Relaxed structures from a DFT study of P on Hf's site in HfZrO4 (P21)

They can include metastable forms and reference structures, such as a clean host or a free molecule. Learned potentials proposed many of the starting structures, and made any amorphous part.

A periodic cell (Hf15O64PZr16, net moment 1 μB), relaxed in DD-RSH-CAM:
96
Lattice="-0.0046 0 10.5321 10.0993 0 5.2652 -0.0023 10.1551 5.266" pbc="T T T"
O 2.14 0.598 1.799
Zr 1.068 2.582 2.464
O 2.825 3.259 3.34
O 5.242 1.26 3.848
O 0.195 1.259 3.855
O 0.186 6.333 3.856
O 0.153 3.801 4.068
O 2.837 0.753 4.484
O 2.84 5.839 4.537
O 7.88 0.747 4.559
Hf 3.844 2.531 5.089
Hf 1.167 0.007 5.422
Hf 1.172 5.076 5.436
O 2.287 8.575 5.925
O 2.215 3.327 5.999
O 7.245 3.251 6
O 4.844 1.249 6.436
O 4.905 6.307 6.412
O 9.747 1.406 6.645
O 4.886 3.779 6.722
O 2.217 5.902 7.139
O 2.19 0.743 7.207
O 7.155 0.692 7.217
O 7.249 5.822 7.166
Zr 1.143 2.546 7.748
Zr 6.228 2.503 7.747
Zr 6.255 7.585 7.731
Zr 1.106 7.613 7.786
Zr 8.942 0.015 8.008
Zr 3.844 5.057 8.036
Zr 8.899 5.109 8.088
Zr 3.959 10.102 8.133
O 7.878 3.314 8.629
O 2.832 8.364 8.599
O 7.861 8.375 8.635
O 2.843 3.253 8.656
O 0.001 1.403 8.964
O 5.078 1.268 9.109
O 5.185 6.338 9.057
O 0.15 6.37 9.111
O 0.164 8.901 9.337
O 5.19 8.88 9.346
O 5.214 3.819 9.357
O 0.153 3.855 9.355
O 7.853 0.789 9.783
O 2.819 5.817 9.791
O 7.891 5.873 9.808
O 2.778 0.589 9.962
Hf 8.895 2.524 10.361
Hf 3.891 2.601 10.401
Hf 3.835 7.572 10.357
Hf 8.989 7.688 10.356
Hf 6.228 0.001 10.709
Hf 1.153 5.088 10.723
Hf 6.253 5.086 10.682
Hf 6.244 10.143 10.715
O 2.178 3.264 11.27
O 7.242 3.3 11.261
O 2.212 8.395 11.256
O 7.266 8.375 11.252
O 4.819 1.25 11.743
O 9.942 1.288 11.676
O 4.879 6.333 11.684
O 9.941 6.354 11.723
O 4.861 3.792 11.954
O 9.917 3.822 11.968
O 9.916 8.834 12.009
O 4.881 8.865 11.953
O 7.229 0.768 12.431
O 2.186 5.823 12.436
O 7.232 5.814 12.44
Zr 6.243 2.536 13.01
Zr 6.273 7.612 12.979
Zr 1.144 7.666 13.019
Zr 3.821 5.056 13.314
Zr 8.89 5.072 13.343
Zr 3.859 10.086 13.258
O 7.842 3.345 13.913
O 2.904 8.31 13.859
O 7.903 8.345 13.893
O 5.204 6.342 14.329
O 0.149 8.852 14.475
O 5.178 3.805 14.613
O 5.249 8.883 14.59
O 7.882 5.848 15.085
Hf 8.943 2.474 15.631
Hf 3.966 7.549 15.559
Hf 8.898 7.638 15.634
Hf 6.259 5.008 15.962
P 1.84 10.051 16.231
O 7.243 8.395 16.522
O 9.92 6.398 17.005
O 9.939 3.894 17.245
O 4.885 8.856 17.229
O 9.912 8.921 17.173
Zr 8.942 10.149 18.606

A periodic cell (Hf15O64PZr16, charge -1), relaxed in DD-RSH-CAM:
96
Lattice="-0.0046 0 10.5321 10.0993 0 5.2652 -0.0023 10.1551 5.266" pbc="T T T"
O 2.217 0.68 1.815
Zr 1.107 2.547 2.454
O 2.84 3.271 3.354
O 5.239 1.257 3.837
O 0.192 6.299 3.844
O 0.223 1.248 3.864
O 0.161 3.782 4.074
O 2.858 0.754 4.51
O 2.845 5.849 4.541
O 7.874 0.746 4.567
Hf 3.862 2.527 5.092
Hf 1.184 5.062 5.423
O 2.23 3.319 5.998
O 7.264 3.265 5.993
O 2.327 8.624 5.986
O 4.852 1.253 6.444
O 4.899 6.319 6.419
O 9.702 1.432 6.695
O 4.898 3.79 6.717
O 2.228 5.894 7.136
O 2.195 0.73 7.228
O 7.157 0.68 7.213
O 7.253 5.814 7.168
Zr 1.155 2.537 7.742
Zr 6.242 2.505 7.735
Zr 1.126 7.629 7.745
Zr 6.252 7.587 7.738
Zr 8.947 0.01 8.012
Zr 3.851 5.052 8.045
Zr 8.912 5.085 8.081
Zr 3.935 10.112 8.103
O 2.862 3.235 8.647
O 7.893 3.297 8.627
O 2.834 8.367 8.62
O 7.82 8.388 8.656
O 5.172 1.274 9.102
O 5.192 6.334 9.067
O 0.162 6.373 9.095
O 0.179 8.899 9.322
O 0.174 3.847 9.357
O 5.223 3.813 9.359
O 5.18 8.876 9.363
O 7.889 0.775 9.793
O 2.835 5.814 9.793
O 7.892 5.858 9.803
O 2.977 0.585 10.001
Hf 8.917 2.515 10.366
Hf 3.906 2.564 10.403
Hf 3.84 7.58 10.366
Hf 8.973 7.662 10.359
Hf 1.17 5.087 10.718
Hf 6.254 5.079 10.69
Hf 6.235 10.129 10.717
Hf 1.181 10.154 10.682
O 7.245 8.358 11.249
O 2.203 3.272 11.258
O 7.262 3.301 11.255
O 2.21 8.379 11.256
O 4.894 1.265 11.744
O 9.969 1.282 11.667
O 4.883 6.33 11.694
O 9.958 6.329 11.702
O 4.884 3.793 11.966
O 9.932 3.813 11.968
O 9.845 8.776 12.029
O 4.874 8.865 11.979
O 7.262 0.768 12.425
O 2.2 5.819 12.436
O 7.247 5.815 12.441
Zr 6.261 2.529 13.008
Zr 6.266 7.608 12.989
Zr 1.145 7.653 13.009
Zr 3.838 5.058 13.32
Zr 8.91 5.071 13.341
Zr 3.87 10.105 13.31
O 7.863 3.343 13.908
O 2.887 8.32 13.879
O 7.882 8.349 13.911
O 10.085 1.411 14.21
O 5.208 6.34 14.341
O 0.096 8.779 14.418
O 5.197 3.801 14.618
O 5.245 8.874 14.613
O 7.895 5.846 15.085
Hf 8.95 2.467 15.633
Hf 3.926 7.583 15.591
Hf 8.914 7.641 15.618
Hf 6.26 5.028 15.959
Hf 6.252 10.149 15.974
P 1.772 10.137 16.164
O 7.261 8.382 16.529
O 9.925 6.389 16.994
O 9.97 3.891 17.242
O 4.915 8.871 17.248
O 9.917 8.917 17.15
Zr 8.949 10.132 18.605
